Relaxed structures: Ti10VSb5

One point defect at a time was put into Ti10VSb5: Sb vacancy (next to 8 Ti and 2 V); V-on-Sb antisite (next to 10 Ti). The perfect cell has 32 atoms. Its lattice was held, and the atoms relaxed.

Ti10VSb5 (C2), relaxed in r2SCAN:
{"group": "C2", "cell": {"a": 11.744, "b": 10.489, "c": 5.284, "beta": 116.74}, "sites": [["Sb", "2b", 0, 0.0001, 0.5], ["Sb", "4c", 0.1628, 0.6628, 0.4127], ["Sb", "4c", 0.1628, 0.3372, 0.9128], ["Ti", "2a", 0, 0.4999, 0], ["Ti", "2b", 0, 0.5, 0.5], ["Ti", "4c", 0.076, 0.7825, 0.8414], ["Ti", "4c", 0.076, 0.2176, 0.3104], ["Ti", "4c", 0.2175, 0.9239, 0.4519], ["Ti", "4c", 0.2176, 0.076, 0.9832], ["V", "2a", 0, 0, 0]]}

Ti10VSb5 (C2), relaxed in PBEsol:
{"group": "C2", "cell": {"a": 11.642, "b": 10.407, "c": 5.218, "beta": 116.63}, "sites": [["Sb", "2b", 0, 0.9999, 0.5], ["Sb", "4c", 0.1633, 0.3368, 0.9133], ["Sb", "4c", 0.1633, 0.6633, 0.4133], ["Ti", "2a", 0, 0.5001, 0], ["Ti", "2b", 0, 0.5, 0.5], ["Ti", "4c", 0.0759, 0.2179, 0.3107], ["Ti", "4c", 0.0759, 0.782, 0.8411], ["Ti", "4c", 0.2179, 0.0759, 0.9831], ["Ti", "4c", 0.218, 0.9242, 0.4528], ["V", "2a", 0, 0, 0]]}

A neutral Sb vacancy (next to 8 Ti and 2 V) in Ti10VSb5 (C2), 32-atom cell, relaxed in r2SCAN:
{"group": "C2", "cell": {"a": 11.744, "b": 10.489, "c": 10.567, "beta": 116.74}, "sites": [["Sb", "2a", 0, 0.0005, 0], ["Sb", "4c", 0.1587, 0.3354, 0.2026], ["Sb", "4c", 0.1605, 0.6596, 0.4545], ["Sb", "4c", 0.1643, 0.666, 0.9572], ["Sb", "4c", 0.1675, 0.339, 0.7098], ["Ti", "2a", 0, 0.5033, 0], ["Ti", "2b", 0, 0.4966, 0.5], ["Ti", "4c", 0.0033, 0.4996, 0.7526], ["Ti", "4c", 0.0706, 0.7873, 0.1784], ["Ti", "4c", 0.0748, 0.2188, 0.4165], ["Ti", "4c", 0.0761, 0.2151, 0.8987], ["Ti", "4c", 0.0799, 0.7794, 0.6589], ["Ti", "4c", 0.21, 0.0737, 0.2501], ["Ti", "4c", 0.2169, 0.9278, 0.9698], ["Ti", "4c", 0.2177, 0.9212, 0.4899], ["Ti", "4c", 0.2236, 0.0769, 0.7327], ["V", "4c", 0.0019, 0.9999, 0.6502]]}

A neutral Sb vacancy (next to 8 Ti and 2 V) in Ti10VSb5 (C2), 32-atom cell, relaxed in PBEsol:
{"group": "C2", "cell": {"a": 11.642, "b": 10.407, "c": 10.436, "beta": 116.63}, "sites": [["Sb", "2b", 0, 0.0002, 0.5], ["Sb", "4c", 0.1595, 0.3349, 0.7026], ["Sb", "4c", 0.1612, 0.6602, 0.9551], ["Sb", "4c", 0.1646, 0.6663, 0.4573], ["Sb", "4c", 0.1676, 0.3382, 0.2102], ["Ti", "2a", 0, 0.4964, 0], ["Ti", "2b", 0, 0.5031, 0.5], ["Ti", "4c", 0.0028, 0.4995, 0.2522], ["Ti", "4c", 0.071, 0.7867, 0.6776], ["Ti", "4c", 0.0747, 0.2186, 0.9152], ["Ti", "4c", 0.0755, 0.2151, 0.3993], ["Ti", "4c", 0.0788, 0.7807, 0.1596], ["Ti", "4c", 0.2109, 0.0736, 0.749], ["Ti", "4c", 0.2168, 0.9218, 0.9883], ["Ti", "4c", 0.2171, 0.9279, 0.4709], ["Ti", "4c", 0.2226, 0.0762, 0.2332], ["V", "4c", 0.0017, 0.0004, 0.1634]]}

A neutral V-on-Sb antisite (next to 10 Ti) in Ti10VSb5 (C2), 32-atom cell, relaxed in r2SCAN:
32
Lattice="5.2443 -5.2443 -2.6418 -5.2443 -5.2443 2.6418 0 0 -10.5671" pbc="T T T"
Ti 2.92 -4.372 -11.901
Sb 5.225 -5.261 -10.582
Ti 0.245 -5.041 -10.547
Ti 0.786 -8.231 -9.375
Sb -1.618 -6.854 -9.268
Ti -0.622 -2.419 -9.297
Ti 2.83 -6.007 -9.187
V 1.866 -3.533 -9.021
V 5.148 -5.213 -7.942
Ti 0.183 -5.08 -7.948
Ti -3.013 -6.159 -6.724
Ti -0.843 -8.17 -6.619
Sb 1.671 -7.003 -6.595
Ti 2.884 -4.498 -6.631
Sb -1.747 -3.579 -6.6
Ti 0.759 -2.345 -6.561
Ti -0.006 -5.258 -5.257
Sb -1.774 -7.005 -4.08
Ti -0.825 -2.279 -4.067
Ti 0.782 -8.204 -4.033
Ti 2.959 -6.036 -3.877
Ti -2.978 -4.482 -3.866
Sb 1.679 -3.541 -3.936
V 5.197 -5.214 -2.659
Sb -0.016 -0.019 -2.655
Ti -0.046 -5.299 -2.647
Ti -2.995 -6.042 -1.451
Ti -0.802 -8.206 -1.256
Sb 1.757 -6.953 -1.335
Sb -1.707 -3.541 -1.308
Ti 0.846 -2.278 -1.153
Ti -3.011 -4.453 1.378

A neutral V-on-Sb antisite (next to 10 Ti) in Ti10VSb5 (C2), 32-atom cell, relaxed in PBEsol:
32
Lattice="5.2037 -5.2037 -2.6089 -5.2037 -5.2037 2.6089 0 0 -10.4356" pbc="T T T"
Ti 2.896 -4.339 -11.746
Ti 0.218 -5.016 -10.422
Ti 0.776 -8.165 -9.246
Ti -0.626 -2.396 -9.186
Sb -1.615 -6.808 -9.148
Ti 2.814 -5.949 -9.073
V 1.831 -3.498 -8.985
Ti 0.177 -5.035 -7.856
V 5.138 -5.2 -7.84
Sb -0.019 -0.025 -7.838
Ti -2.993 -6.112 -6.639
Ti 2.867 -4.458 -6.568
Ti -0.857 -8.136 -6.51
Sb 1.651 -6.951 -6.521
Sb -1.737 -3.544 -6.52
Ti 0.76 -2.332 -6.477
Ti -0.005 -5.207 -5.189
Ti 0.774 -8.14 -3.975
Sb -1.751 -6.947 -3.993
Ti -0.821 -2.273 -4.01
Sb 1.679 -3.501 -3.886
Ti 2.926 -5.986 -3.834
Ti -2.952 -4.447 -3.82
Ti -0.026 -5.247 -2.609
V 5.156 -5.166 -2.622
Sb -0.018 -0.02 -2.619
Ti -2.96 -5.987 -1.412
Sb 1.756 -6.902 -1.311
Sb -1.702 -3.502 -1.297
Ti -0.785 -8.134 -1.239
Ti 0.833 -2.27 -1.152
Ti -2.98 -4.418 1.36
